Relaxed structures from a DFT study of atomic H adsorbed on bare ZrN(100)

They can include metastable forms and reference structures, such as a clean host or a free molecule. Learned potentials proposed many of the starting structures, and made any amorphous part.

A slab (HN52Zr52), relaxed in rev-vdW-DF2 with the first 52 atoms held:
105
Lattice="11.6754 0 0 0 11.6754 0 0 0 24.012" pbc="T T F"
N 0 0 5.003
Zr 2.245 0.449 5.003
N 4.49 0.898 5.003
Zr 6.735 1.348 5.003
N 8.982 1.796 5.003
Zr 11.227 2.245 5.003
N 1.796 2.694 5.003
Zr 4.042 3.144 5.003
N 6.287 3.593 5.003
Zr 8.532 4.042 5.003
N 10.777 4.49 5.003
Zr 1.348 4.939 5.003
N 3.593 5.389 5.003
Zr 5.838 5.838 5.003
N 8.083 6.287 5.003
Zr 10.328 6.735 5.003
N 0.898 7.185 5.003
Zr 3.144 7.634 5.003
N 5.389 8.083 5.003
Zr 7.634 8.532 5.003
N 9.879 8.982 5.003
Zr 0.449 9.43 5.003
N 2.694 9.879 5.003
Zr 4.939 10.328 5.003
N 7.185 10.777 5.003
Zr 9.43 11.227 5.003
Zr 0 0 7.293
N 2.245 0.449 7.293
Zr 4.49 0.898 7.293
N 6.735 1.348 7.293
Zr 8.982 1.796 7.293
N 11.227 2.245 7.293
Zr 1.796 2.694 7.293
N 4.042 3.144 7.293
Zr 6.287 3.593 7.293
N 8.532 4.042 7.293
Zr 10.777 4.49 7.293
N 1.348 4.939 7.293
Zr 3.593 5.389 7.293
N 5.838 5.838 7.293
Zr 8.083 6.287 7.293
N 10.328 6.735 7.293
Zr 0.898 7.185 7.293
N 3.144 7.634 7.293
Zr 5.389 8.083 7.293
N 7.634 8.532 7.293
Zr 9.879 8.982 7.293
N 0.449 9.43 7.293
Zr 2.694 9.879 7.293
N 4.939 10.328 7.293
Zr 7.185 10.777 7.293
N 9.43 11.227 7.293
N 0.008 0.002 9.619
Zr 2.272 0.455 9.585
N 4.49 0.898 9.614
Zr 6.709 1.342 9.585
N 8.973 1.795 9.619
Zr 11.231 2.245 9.583
N 1.8 2.692 9.623
Zr 4.046 3.117 9.585
N 6.285 3.589 9.623
Zr 8.532 4.04 9.584
N 10.778 4.489 9.614
Zr 1.349 4.939 9.584
N 3.594 5.38 9.619
Zr 5.838 5.833 9.583
N 8.081 6.286 9.614
Zr 10.328 6.736 9.583
N 0.9 7.186 9.614
Zr 3.143 7.638 9.583
N 5.386 8.091 9.619
Zr 7.632 8.533 9.584
N 9.878 8.983 9.614
Zr 0.45 9.432 9.584
N 2.697 9.883 9.623
Zr 4.934 10.355 9.585
N 7.182 10.78 9.623
Zr 9.426 11.226 9.583
Zr 11.671 0.001 11.779
Zr 8.986 1.796 11.779
Zr 1.797 2.693 11.79
Zr 6.286 3.591 11.79
Zr 10.778 4.488 11.781
Zr 3.593 5.393 11.779
Zr 8.081 6.287 11.781
Zr 0.901 7.185 11.781
Zr 5.388 8.077 11.779
Zr 9.879 8.984 11.781
Zr 2.696 9.881 11.79
Zr 7.183 10.778 11.79
N 2.239 0.447 11.885
N 6.743 1.349 11.886
N 11.229 2.245 11.918
N 4.04 3.15 11.886
N 8.533 4.04 11.915
N 1.349 4.941 11.916
N 5.838 5.834 11.918
N 10.328 6.736 11.916
N 3.144 7.638 11.918
N 7.633 8.531 11.916
N 0.448 9.432 11.915
N 4.942 10.32 11.885
N 9.427 11.227 11.918
Zr 4.49 0.899 12.004
H 4.489 0.897 13.955

A slab (HN52Zr52), relaxed in vdW-DF2 with the first 52 atoms held:
105
Lattice="11.9497 0 0 0 11.9497 0 0 0 24.576" pbc="T T F"
N 0 0 5.12
Zr 2.298 0.46 5.12
N 4.596 0.92 5.12
Zr 6.894 1.379 5.12
N 9.192 1.838 5.12
Zr 11.49 2.298 5.12
N 1.838 2.758 5.12
Zr 4.137 3.217 5.12
N 6.435 3.677 5.12
Zr 8.733 4.137 5.12
N 11.03 4.596 5.12
Zr 1.379 5.056 5.12
N 3.677 5.515 5.12
Zr 5.975 5.975 5.12
N 8.273 6.435 5.12
Zr 10.571 6.894 5.12
N 0.92 7.353 5.12
Zr 3.217 7.813 5.12
N 5.515 8.273 5.12
Zr 7.813 8.733 5.12
N 10.111 9.192 5.12
Zr 0.46 9.651 5.12
N 2.758 10.111 5.12
Zr 5.056 10.571 5.12
N 7.353 11.03 5.12
Zr 9.651 11.49 5.12
Zr 0 0 7.464
N 2.298 0.46 7.464
Zr 4.596 0.92 7.464
N 6.894 1.379 7.464
Zr 9.192 1.838 7.464
N 11.49 2.298 7.464
Zr 1.838 2.758 7.464
N 4.137 3.217 7.464
Zr 6.435 3.677 7.464
N 8.733 4.137 7.464
Zr 11.03 4.596 7.464
N 1.379 5.056 7.464
Zr 3.677 5.515 7.464
N 5.975 5.975 7.464
Zr 8.273 6.435 7.464
N 10.571 6.894 7.464
Zr 0.92 7.353 7.464
N 3.217 7.813 7.464
Zr 5.515 8.273 7.464
N 7.813 8.733 7.464
Zr 10.111 9.192 7.464
N 0.46 9.651 7.464
Zr 2.758 10.111 7.464
N 5.056 10.571 7.464
Zr 7.353 11.03 7.464
N 9.651 11.49 7.464
Zr 2.332 0.466 9.817
N 4.596 0.92 9.842
Zr 6.859 1.373 9.817
Zr 11.495 2.298 9.814
Zr 4.142 3.183 9.817
Zr 8.733 4.135 9.815
Zr 1.381 5.056 9.815
Zr 5.975 5.969 9.814
Zr 10.571 6.895 9.814
Zr 3.217 7.818 9.814
Zr 7.812 8.733 9.815
Zr 0.46 9.654 9.815
Zr 5.049 10.605 9.817
Zr 9.646 11.49 9.814
N 0.011 0.003 9.865
N 9.181 1.837 9.865
N 1.842 2.755 9.866
N 6.432 3.674 9.866
N 11.031 4.594 9.858
N 3.679 5.504 9.865
N 8.271 6.433 9.858
N 0.921 7.355 9.858
N 5.513 8.284 9.865
N 10.11 9.194 9.858
N 2.76 10.115 9.866
N 7.351 11.033 9.866
Zr 11.94 0.001 12.071
Zr 9.203 1.839 12.071
Zr 1.834 2.759 12.079
Zr 6.436 3.68 12.079
Zr 11.028 4.593 12.075
Zr 3.677 5.525 12.071
Zr 8.27 6.437 12.075
Zr 0.922 7.351 12.075
Zr 5.516 8.262 12.071
Zr 10.114 9.195 12.075
Zr 2.757 10.108 12.079
Zr 7.356 11.029 12.079
N 2.301 0.458 12.155
N 6.892 1.38 12.156
N 11.493 2.298 12.19
N 4.136 3.215 12.156
N 8.733 4.136 12.184
N 1.379 5.056 12.185
N 5.976 5.971 12.19
N 10.571 6.895 12.183
N 3.217 7.817 12.19
N 7.813 8.732 12.185
N 0.46 9.652 12.184
N 5.057 10.572 12.155
N 9.648 11.49 12.19
Zr 4.596 0.921 12.348
H 4.595 0.918 14.283

A slab (HN52Zr52), relaxed in RPBE with the first 52 atoms held:
105
Lattice="11.7758 0 0 0 11.7758 0 0 0 24.2184" pbc="T T F"
N 0 0 5.045
Zr 2.264 0.453 5.045
N 4.529 0.906 5.045
Zr 6.793 1.359 5.045
N 9.059 1.811 5.045
Zr 11.323 2.264 5.045
N 1.811 2.717 5.045
Zr 4.077 3.171 5.045
N 6.341 3.624 5.045
Zr 8.606 4.077 5.045
N 10.87 4.529 5.045
Zr 1.359 4.982 5.045
N 3.624 5.435 5.045
Zr 5.888 5.888 5.045
N 8.152 6.341 5.045
Zr 10.417 6.793 5.045
N 0.906 7.246 5.045
Zr 3.171 7.699 5.045
N 5.435 8.152 5.045
Zr 7.699 8.606 5.045
N 9.964 9.059 5.045
Zr 0.453 9.511 5.045
N 2.717 9.964 5.045
Zr 4.982 10.417 5.045
N 7.246 10.87 5.045
Zr 9.511 11.323 5.045
Zr 0 0 7.355
N 2.264 0.453 7.355
Zr 4.529 0.906 7.355
N 6.793 1.359 7.355
Zr 9.059 1.811 7.355
N 11.323 2.264 7.355
Zr 1.811 2.717 7.355
N 4.077 3.171 7.355
Zr 6.341 3.624 7.355
N 8.606 4.077 7.355
Zr 10.87 4.529 7.355
N 1.359 4.982 7.355
Zr 3.624 5.435 7.355
N 5.888 5.888 7.355
Zr 8.152 6.341 7.355
N 10.417 6.793 7.355
Zr 0.906 7.246 7.355
N 3.171 7.699 7.355
Zr 5.435 8.152 7.355
N 7.699 8.606 7.355
Zr 9.964 9.059 7.355
N 0.453 9.511 7.355
Zr 2.717 9.964 7.355
N 4.982 10.417 7.355
Zr 7.246 10.87 7.355
N 9.511 11.323 7.355
N 0.009 0.002 9.697
Zr 2.295 0.459 9.672
N 4.529 0.906 9.694
Zr 6.763 1.354 9.672
N 9.049 1.81 9.697
Zr 11.328 2.264 9.669
N 1.816 2.715 9.702
Zr 4.082 3.14 9.672
N 6.338 3.619 9.702
Zr 8.605 4.074 9.67
N 10.87 4.527 9.692
Zr 1.361 4.981 9.67
N 3.625 5.426 9.697
Zr 5.888 5.883 9.669
N 8.151 6.34 9.692
Zr 10.417 6.794 9.669
N 0.908 7.248 9.692
Zr 3.171 7.704 9.669
N 5.433 8.162 9.697
Zr 7.698 8.606 9.67
N 9.963 9.06 9.692
Zr 0.454 9.514 9.67
N 2.72 9.968 9.702
Zr 4.976 10.447 9.672
N 7.243 10.873 9.702
Zr 9.506 11.323 9.669
Zr 11.77 0.001 11.868
Zr 9.064 1.811 11.868
Zr 1.81 2.718 11.881
Zr 6.342 3.624 11.881
Zr 10.869 4.527 11.87
Zr 3.624 5.441 11.868
Zr 8.15 6.342 11.87
Zr 0.909 7.246 11.87
Zr 5.435 8.146 11.868
Zr 9.964 9.061 11.87
Zr 2.718 9.963 11.881
Zr 7.247 10.87 11.881
N 2.257 0.45 11.998
N 6.802 1.361 11.999
N 11.325 2.264 12.033
N 4.074 3.178 11.999
N 8.607 4.075 12.029
N 1.36 4.983 12.03
N 5.888 5.885 12.033
N 10.417 6.794 12.031
N 3.171 7.703 12.033
N 7.699 8.604 12.03
N 0.452 9.512 12.029
N 4.985 10.407 11.998
N 9.508 11.323 12.033
Zr 4.529 0.907 12.119
H 4.528 0.905 14.071
